Relaxed surfaces of Y2Hf2N3 (R-3m)

Miller indices refer to the conventional cell with roughly a = 3.3 Å, c = 31.9 Å. A slab's termination, or an adsorbate's site, needn't be the most stable one. Unless it was free, the lattice is the bulk crystal's, which may come from another functional.

A (01-18) slab (10 Hf, 15 N and 10 Y atoms, net moment 0.7 μB), relaxed in r2SCAN:
35
Lattice="3.3329 0 0 0 13.3375 0 0 0 24.999" pbc="T T F"
Y 1.666 8.341 7.72
N 0 9.96 7.688
N 0 6.242 7.776
Y 1.666 11.73 7.762
N 0 0.182 7.852
Hf 1.666 4.9 7.973
Hf 1.666 1.582 8.096
N 1.666 8.338 10.016
N 1.666 4.912 10.094
Y 0 10.072 10.111
N 1.666 11.787 10.124
Hf 0 13.326 10.141
Hf 0 3.292 10.176
Y 0 6.659 10.165
N 0 3.116 12.414
Hf 1.666 11.739 12.422
Y 1.666 4.933 12.486
N 0 6.675 12.499
Y 1.666 8.416 12.513
Hf 1.666 1.61 12.577
N 0 10.233 12.585
Y 0 6.69 14.834
Hf 0 10.057 14.823
Hf 0 0.023 14.858
N 1.666 1.562 14.875
Y 0 3.277 14.888
N 1.666 8.437 14.905
N 1.666 5.011 14.983
Hf 1.666 11.767 16.903
Hf 1.666 8.449 17.026
N 0 13.167 17.147
Y 1.666 1.619 17.237
N 0 7.107 17.223
N 0 3.389 17.311
Y 1.666 5.008 17.279

A (0001) slab (2 Hf, 3 N and 2 Y atoms, net moment 1.2 μB), relaxed in r2SCAN with the first 3 atoms held:
7
Lattice="3.3329 0 0 -1.6665 2.8864 0 0 0 24.64" pbc="T T F"
Y 0 1.924 10.459
N 0 0 12.012
Hf 1.666 0.962 13.156
Y 0 0 7.675
N 1.666 0.962 8.981
Hf 0 0 15.934
N 1.666 0.962 16.488

A (0 1 -1 11) slab (10 Hf, 15 N and 10 Y atoms, net moment 0.7 μB), relaxed in r2SCAN with the first 14 atoms held:
35
Lattice="3.3329 0 0 1.6665 15.1874 0 0 0 25.259" pbc="T T F"
N 1.666 2.558 10.689
Hf 3.333 4.049 10.797
Hf 3.333 7.319 11.291
N 1.666 8.81 11.399
Y 3.333 10.594 11.79
N 1.666 12.272 12.079
Y 3.333 13.95 12.368
N 3.333 0.546 12.76
Hf 1.666 2.038 12.867
Hf 1.666 5.307 13.361
N 3.333 6.799 13.469
Y 1.666 8.582 13.86
N 3.333 10.26 14.149
Y 1.666 11.938 14.438
Y 3.333 14.903 7.623
N 3.333 1.211 7.912
Y 1.666 2.923 8.288
N 3.333 4.628 8.554
Hf 1.666 5.946 9.004
Hf 1.666 9.221 9.335
N 3.333 10.615 9.404
Y 1.666 12.537 9.664
N 3.333 14.233 9.829
Y 3.333 0.806 10.313
N 3.333 13.68 14.76
Hf 3.333 0.148 14.992
Hf 3.333 3.395 15.34
N 1.666 4.808 15.533
Y 3.333 6.576 15.888
N 1.666 8.269 16.259
Y 3.333 9.86 16.501
N 3.333 1.944 16.821
N 1.666 11.856 16.834
Hf 3.333 13.207 16.848
Hf 1.666 1.039 17.521

A (01-15) slab (8 Hf, 12 N and 8 Y atoms, net moment 1.5 μB), relaxed in r2SCAN:
28
Lattice="3.3329 0 0 1.6665 11.9074 0 0 0 25.1876" pbc="T T F"
Y 3.333 0.789 8.654
N 1.666 2.549 8.694
N 3.333 11.106 8.743
Hf 3.333 3.86 8.753
Y 1.667 9.47 8.883
N 3.333 7.737 9.111
Hf 1.666 6.359 9.393
Hf 1.666 2.512 11.031
N 3.333 1.064 11.06
N 1.667 9.684 11.249
Y 3.333 11.312 11.172
Y 3.333 8.089 11.498
N 1.667 6.395 11.581
Hf 3.333 4.917 11.739
Hf 3.333 1.16 13.448
N 3.333 11.59 13.606
Y 1.666 9.895 13.69
N 3.333 8.3 13.938
Y 1.667 6.673 14.015
N 3.333 5.013 14.128
Hf 1.667 3.565 14.157
Hf 3.333 11.625 15.794
N 1.666 10.247 16.077
Y 3.333 8.514 16.305
Hf 3.333 2.216 16.435
N 1.666 6.878 16.445
N 1.667 3.528 16.494
Y 3.333 5.287 16.534

A (0 1 -1 11) slab (30 Hf, 45 N and 30 Y atoms, net moment 2.2 μB), relaxed in r2SCAN:
105
Lattice="3.3329 0 0 1.6665 45.5621 0 0 0 26.3598" pbc="T T F"
Hf 1.666 19.593 7.66
Hf 3.333 7.512 8.442
N 1.666 8.829 8.428
N 3.333 18.721 8.403
Hf 1.666 22.537 8.417
N 3.333 23.875 8.432
Y 3.333 10.824 8.684
Y 1.666 25.852 8.717
Y 3.333 41.176 8.671
N 1.666 12.428 8.876
N 3.333 27.436 8.97
N 1.666 42.69 9.038
Y 3.333 14.11 9.202
Y 1.666 29.148 9.311
N 1.666 15.871 9.634
N 3.333 30.855 9.637
Y 3.333 44.373 9.567
Hf 3.333 17.25 9.843
Hf 1.666 32.182 10.117
N 3.333 0.512 10.161
Hf 3.333 20.41 10.24
Hf 1.666 5.406 10.49
N 3.333 6.995 10.454
N 1.666 22.05 10.497
Hf 1.666 35.311 10.555
N 3.333 36.694 10.562
Hf 1.666 1.792 10.685
Y 1.666 38.622 10.7
N 3.333 40.328 10.821
Y 1.666 8.787 10.871
Y 3.333 23.792 10.878
N 3.333 10.448 10.962
N 1.666 25.455 10.998
Y 1.666 12.16 11.303
Y 3.333 27.134 11.37
Y 1.666 42.077 11.377
N 3.333 13.877 11.516
N 1.666 28.82 11.703
N 3.333 43.772 11.783
Hf 1.666 15.331 11.862
Hf 3.333 30.344 11.926
Hf 1.666 45.255 12.302
Hf 3.333 3.704 12.433
Hf 1.666 18.554 12.385
Hf 3.333 33.413 12.521
N 1.666 5.216 12.625
N 3.333 20.012 12.563
N 1.666 35.019 12.675
Y 1.666 21.73 12.856
Y 3.333 6.848 12.996
Y 3.333 36.681 12.966
N 1.666 38.372 13.055
N 3.333 23.436 13.18
N 1.666 8.5 13.305
Y 3.333 10.192 13.394
Y 3.333 40.025 13.364
Y 1.666 25.143 13.504
N 1.666 11.853 13.684
N 1.666 41.656 13.734
Hf 3.333 13.459 13.839
N 3.333 26.861 13.796
Hf 3.333 43.168 13.927
Hf 1.666 28.318 13.974
Hf 1.666 1.617 14.058
Hf 3.333 16.528 14.434
Hf 1.666 31.541 14.498
N 3.333 3.101 14.577
N 1.666 18.053 14.657
N 3.333 32.995 14.844
Y 1.666 4.795 14.983
Y 3.333 19.739 14.99
Y 1.666 34.713 15.057
N 1.666 21.417 15.362
N 3.333 36.425 15.398
N 3.333 6.544 15.539
Y 3.333 23.081 15.481
Y 1.666 38.086 15.489
Y 1.666 8.251 15.66
Hf 1.666 45.08 15.675
N 3.333 10.178 15.798
Hf 1.666 11.561 15.805
N 1.666 24.822 15.863
N 3.333 39.877 15.906
Hf 1.666 41.466 15.869
Hf 3.333 26.462 16.12
N 1.666 0.798 16.199
Hf 1.666 14.691 16.243
Hf 3.333 29.622 16.516
N 3.333 16.017 16.723
N 1.666 31.001 16.726
Y 3.333 2.5 16.793
Y 1.666 17.724 17.049
Y 3.333 32.762 17.158
N 1.666 4.183 17.322
N 3.333 19.437 17.39
N 1.666 34.444 17.483
Y 1.666 21.02 17.643
Y 3.333 5.696 17.689
Y 3.333 36.048 17.676
N 3.333 22.997 17.928
Hf 1.666 24.335 17.943
N 1.666 38.043 17.932
Hf 3.333 39.361 17.917
N 3.333 28.151 17.957
Hf 1.666 27.279 18.7
